Relaxed structures from a DFT study of the gas-phase ligand exchange SiH2Cl2 + Al(N(CH3)2)3 → SiHCl2N(CH3)2 + AlH(N(CH3)2)2

They can include metastable forms and fragments. Learned potentials proposed many of the starting structures.

A free molecule (2 C, 2 Cl, 7 H, 1 N and 1 Si atoms, singlet), relaxed in ωB97X-D3(BJ):
13
pbc="F F F"
C 1.441 -0.142 0.461
H 1.585 -1.228 0.61
H 1.748 0.375 1.387
H 2.115 0.185 -0.345
N 0.061 0.185 0.136
C -0.897 -0.199 1.159
H -1.913 0.1 0.864
H -0.894 -1.29 1.336
H -0.659 0.305 2.112
Si -0.386 0.415 -1.477
H 0.724 1.034 -2.218
Cl -0.871 -1.331 -2.451
Cl -2.054 1.59 -1.575

The products' complex (1 Al, 6 C, 2 Cl, 20 H, 3 N and 1 Si atoms, singlet), relaxed in ωB97X-D3(BJ):
33
pbc="F F F"
Cl 1.908 3.044 0.587
Si 0.866 1.979 -0.839
H 1.409 1.627 -2.165
H 0.302 0.365 2.383
Cl -0.061 3.742 -1.734
Al 0.055 -0.137 0.899
C -1.438 2.281 0.75
H -1.832 3.137 0.186
H -0.754 2.645 1.526
H -2.266 1.74 1.233
N -0.724 1.348 -0.155
C -1.653 0.912 -1.224
H -2.47 0.324 -0.782
H -2.06 1.788 -1.751
H -1.132 0.284 -1.958
C -1.21 -2.396 1.973
H -2.308 -2.545 2.021
H -0.744 -3.4 2.045
H -0.911 -1.825 2.866
N -0.812 -1.701 0.761
C -1.199 -2.446 -0.417
H -2.296 -2.603 -0.465
H -0.905 -1.93 -1.342
H -0.732 -3.452 -0.443
C 2.879 0.154 0.519
H 3.681 0.625 -0.074
H 2.799 0.679 1.477
H 3.162 -0.894 0.716
N 1.595 0.196 -0.204
C 1.694 -0.707 -1.364
H 1.839 -1.749 -1.035
H 0.784 -0.67 -1.976
H 2.537 -0.416 -2.013

The products' complex (1 Al, 6 C, 2 Cl, 20 H, 3 N and 1 Si atoms, singlet), relaxed in ωB97X-D3(BJ):
33
pbc="F F F"
Cl -2.811 2.626 -0.211
Si -1.283 1.833 -1.369
H -1.812 0.331 -0.661
H -0.822 3.127 -1.946
Cl -1.641 0.866 -3.164
Al -0.424 -0.306 0.064
C 0.606 2.42 0.531
H 1.527 2.127 1.056
H 0.741 3.421 0.089
H -0.21 2.464 1.261
N 0.303 1.427 -0.521
C 1.41 1.367 -1.499
H 1.538 2.342 -1.997
H 1.198 0.597 -2.251
H 2.344 1.105 -0.979
C -0.027 -1.61 2.535
H -0.814 -2.194 3.054
H 0.478 -2.291 1.833
H 0.713 -1.307 3.304
N -0.58 -0.468 1.833
C -1.32 0.413 2.711
H -1.835 1.202 2.141
H -0.669 0.904 3.463
H -2.102 -0.137 3.271
C 1.645 -2.023 -0.818
H 2.203 -1.918 -1.772
H 2.174 -1.417 -0.062
H 1.74 -3.083 -0.504
N 0.265 -1.607 -0.943
C -0.476 -2.39 -1.907
H -0.041 -2.314 -2.925
H -0.499 -3.466 -1.64
H -1.518 -2.041 -1.975
